Relaxed structures from a DFT study of ethylenediamine adsorbed on bare Cu(111)

They can include metastable forms and reference structures, such as a clean host or a free molecule. Learned potentials proposed many of the starting structures, and made any amorphous part.

A slab (C2Cu64H8N2), relaxed in r2SCAN+rVV10 with the first 32 atoms held:
76
Lattice="10.07 0 0 -5.035 8.7209 0 0 0 27" pbc="T T F"
Cu 0 1.454 5
Cu 2.518 1.454 5
Cu 5.035 1.454 5
Cu 7.553 1.454 5
Cu -1.259 3.634 5
Cu 1.259 3.634 5
Cu 3.776 3.634 5
Cu 6.294 3.634 5
Cu -2.518 5.814 5
Cu 0 5.814 5
Cu 2.518 5.814 5
Cu 5.035 5.814 5
Cu -3.776 7.994 5
Cu -1.259 7.994 5
Cu 1.259 7.994 5
Cu 3.776 7.994 5
Cu 1.259 0.727 7.056
Cu 3.776 0.727 7.056
Cu 6.294 0.727 7.056
Cu 8.811 0.727 7.056
Cu 0 2.907 7.056
Cu 2.518 2.907 7.056
Cu 5.035 2.907 7.056
Cu 7.553 2.907 7.056
Cu -1.259 5.087 7.056
Cu 1.259 5.087 7.056
Cu 3.776 5.087 7.056
Cu 6.294 5.087 7.056
Cu -2.518 7.267 7.056
Cu 0 7.267 7.056
Cu 2.518 7.267 7.056
Cu 5.035 7.267 7.056
Cu 2.474 0.015 9.07
Cu 5 0.02 9.086
Cu 7.522 0.02 9.09
Cu 10.035 0.016 9.087
Cu 1.219 2.221 9.116
Cu 3.743 2.2 9.085
Cu 6.259 2.202 9.101
Cu 8.775 2.201 9.088
Cu 2.464 4.371 9.123
Cu 5.003 4.384 9.088
Cu 7.518 4.38 9.087
Cu -1.279 6.546 9.116
Cu 1.205 6.551 9.124
Cu 3.741 6.56 9.091
Cu 6.255 6.562 9.087
Cu -0.02 4.391 9.172
Cu 2.489 1.45 11.085
Cu -0.063 1.453 11.094
Cu 4.991 1.481 11.139
Cu 7.504 1.477 11.143
Cu -1.342 3.637 11.108
Cu 3.764 3.656 11.099
Cu 6.245 3.658 11.141
Cu -2.595 5.832 11.097
Cu 4.99 5.84 11.137
Cu 2.501 5.854 11.106
Cu -3.822 8.017 11.128
Cu -1.317 8.049 11.085
Cu 1.224 8.05 11.098
Cu 3.733 8.018 11.137
Cu 1.226 3.645 11.271
Cu -0.05 5.852 11.271
H 2.311 2.938 13.407
N 1.38 3.347 13.357
N -0.23 6.132 13.356
H -1.156 6.552 13.399
H 0.73 2.59 13.561
H 0.426 6.878 13.581
H -0.888 4.301 14.096
H 2.014 5.167 14.146
C -0.129 5.05 14.348
C 1.25 4.414 14.363
H 1.447 4.019 15.366
H -0.356 5.428 15.351

The free adsorbate (C2H8N2), relaxed in r2SCAN+rVV10:
12
C2H8N2
N 0.933 -1.066 -0.756
C 0.675 -0.337 0.484
C -0.689 0.33 0.47
N -0.911 1.078 -0.764
H 1.673 -1.742 -0.627
H 0.105 -1.572 -1.045
H 0.724 -0.962 1.388
H 1.449 0.433 0.592
H -0.763 0.939 1.382
H -1.465 -0.442 0.543
H -1.655 1.752 -0.646
H -0.075 1.589 -1.022

A slab (C2Cu64H8N2), relaxed in rev-vdW-DF2 with the first 32 atoms held:
76
Lattice="10.204 0 0 -5.102 8.8369 0 0 0 27.3591" pbc="T T F"
Cu 0 1.473 5.066
Cu 2.551 1.473 5.066
Cu 5.102 1.473 5.066
Cu 7.653 1.473 5.066
Cu -1.276 3.682 5.066
Cu 1.276 3.682 5.066
Cu 3.826 3.682 5.066
Cu 6.378 3.682 5.066
Cu -2.551 5.891 5.066
Cu 0 5.891 5.066
Cu 2.551 5.891 5.066
Cu 5.102 5.891 5.066
Cu -3.826 8.1 5.066
Cu -1.276 8.1 5.066
Cu 1.276 8.1 5.066
Cu 3.826 8.1 5.066
Cu 1.276 0.737 7.15
Cu 3.826 0.737 7.15
Cu 6.378 0.737 7.15
Cu 8.928 0.737 7.15
Cu 0 2.946 7.15
Cu 2.551 2.946 7.15
Cu 5.102 2.946 7.15
Cu 7.653 2.946 7.15
Cu -1.276 5.155 7.15
Cu 1.276 5.155 7.15
Cu 3.826 5.155 7.15
Cu 6.378 5.155 7.15
Cu -2.551 7.364 7.15
Cu 0 7.364 7.15
Cu 2.552 7.364 7.15
Cu 5.102 7.364 7.15
Cu 2.51 0.013 9.187
Cu 5.07 0.019 9.203
Cu 7.626 0.019 9.207
Cu 10.172 0.014 9.205
Cu 3.796 2.228 9.203
Cu 6.345 2.229 9.219
Cu 8.896 2.228 9.206
Cu 1.238 2.251 9.235
Cu 2.499 4.428 9.243
Cu 5.072 4.441 9.206
Cu 7.622 4.436 9.204
Cu -1.292 6.631 9.235
Cu 1.223 6.635 9.244
Cu 3.794 6.646 9.207
Cu 6.342 6.648 9.205
Cu -0.017 4.448 9.292
Cu -0.058 1.469 11.242
Cu 2.527 1.467 11.231
Cu 3.82 3.701 11.246
Cu -2.624 5.907 11.244
Cu -1.329 8.152 11.23
Cu 1.246 8.154 11.245
Cu 5.063 1.497 11.287
Cu 7.609 1.493 11.29
Cu -1.355 3.681 11.254
Cu 6.333 3.703 11.289
Cu 2.541 5.929 11.252
Cu 5.062 5.915 11.286
Cu -3.867 8.12 11.277
Cu 3.788 8.122 11.285
Cu 1.246 3.693 11.419
Cu -0.044 5.924 11.419
N 1.403 3.406 13.531
N -0.222 6.202 13.53
H 2.342 2.992 13.576
H -1.161 6.618 13.57
H 0.746 2.644 13.739
H 0.434 6.962 13.75
H -0.873 4.362 14.281
H 2.045 5.241 14.305
C 1.277 4.483 14.534
C -0.108 5.118 14.527
H 1.485 4.094 15.546
H -0.33 5.499 15.539

A slab (C2Cu64H8N2), relaxed in vdW-DF2 with the first 32 atoms held:
76
Lattice="10.6168 0 0 -5.3084 9.1944 0 0 0 28.4661" pbc="T T F"
Cu 0 1.533 5.271
Cu 2.655 1.533 5.271
Cu 5.308 1.533 5.271
Cu 7.963 1.533 5.271
Cu -1.327 3.831 5.271
Cu 1.327 3.831 5.271
Cu 3.981 3.831 5.271
Cu 6.636 3.831 5.271
Cu -2.655 6.13 5.271
Cu 0 6.13 5.271
Cu 2.655 6.13 5.271
Cu 5.308 6.13 5.271
Cu -3.981 8.428 5.271
Cu -1.327 8.428 5.271
Cu 1.327 8.428 5.271
Cu 3.981 8.428 5.271
Cu 1.327 0.766 7.439
Cu 3.981 0.766 7.439
Cu 6.636 0.766 7.439
Cu 9.289 0.766 7.439
Cu 0 3.065 7.439
Cu 2.655 3.065 7.439
Cu 5.308 3.065 7.439
Cu 7.963 3.065 7.439
Cu -1.327 5.363 7.439
Cu 1.327 5.363 7.439
Cu 3.981 5.363 7.439
Cu 6.636 5.363 7.439
Cu -2.655 7.662 7.439
Cu 0 7.662 7.439
Cu 2.655 7.662 7.439
Cu 5.308 7.662 7.439
Cu 2.621 0.009 9.553
Cu 5.285 0.014 9.572
Cu 7.944 0.014 9.575
Cu 10.594 0.009 9.573
Cu 1.297 2.341 9.614
Cu 3.959 2.313 9.572
Cu 6.61 2.314 9.588
Cu 9.267 2.312 9.572
Cu 2.608 4.601 9.619
Cu 5.287 4.616 9.573
Cu 7.939 4.611 9.571
Cu -1.333 6.893 9.611
Cu 1.281 6.897 9.62
Cu 3.959 6.91 9.571
Cu 6.608 6.913 9.573
Cu -0.007 4.624 9.676
Cu -0.046 1.514 11.701
Cu 2.647 1.515 11.69
Cu -1.405 3.815 11.707
Cu 3.997 3.84 11.705
Cu -2.722 6.136 11.702
Cu 5.284 6.146 11.749
Cu 2.67 6.165 11.704
Cu -4.007 8.439 11.741
Cu 3.958 8.441 11.747
Cu -1.368 8.475 11.689
Cu 1.314 8.479 11.704
Cu 5.284 1.549 11.751
Cu 7.932 1.543 11.751
Cu 6.604 3.843 11.754
Cu 1.312 3.839 11.883
Cu -0.03 6.151 11.883
N 1.438 3.579 14.136
N -0.178 6.409 14.133
H 2.366 3.159 14.193
H -1.105 6.833 14.181
H 0.776 2.828 14.338
H 0.486 7.154 14.345
H -0.844 4.581 14.924
H 2.09 5.402 14.951
C 1.315 4.659 15.162
C -0.072 5.321 15.153
H 1.503 4.259 16.165
H -0.277 5.714 16.155

The free adsorbate (C2H8N2), relaxed in rev-vdW-DF2:
12
C2H8N2
N 1.362 0.785 -0.542
C 0.483 -0.37 -0.724
C -0.888 -0.068 -0.135
N -0.77 0.136 1.316
H 1.36 1.038 0.449
H 2.323 0.563 -0.803
H 0.375 -0.574 -1.802
H 0.865 -1.306 -0.257
H -1.591 -0.875 -0.418
H -1.257 0.871 -0.577
H -1.617 0.559 1.698
H -0.645 -0.759 1.794

The free adsorbate (C2H8N2), relaxed in vdW-DF2:
12
C2H8N2
N 1.382 0.795 -0.551
C 0.487 -0.373 -0.718
C -0.898 -0.064 -0.136
N -0.797 0.129 1.336
H 1.429 1.038 0.436
H 2.326 0.574 -0.855
H 0.388 -0.582 -1.786
H 0.87 -1.292 -0.241
H -1.594 -0.865 -0.422
H -1.262 0.871 -0.568
H -1.651 0.538 1.705
H -0.68 -0.769 1.801
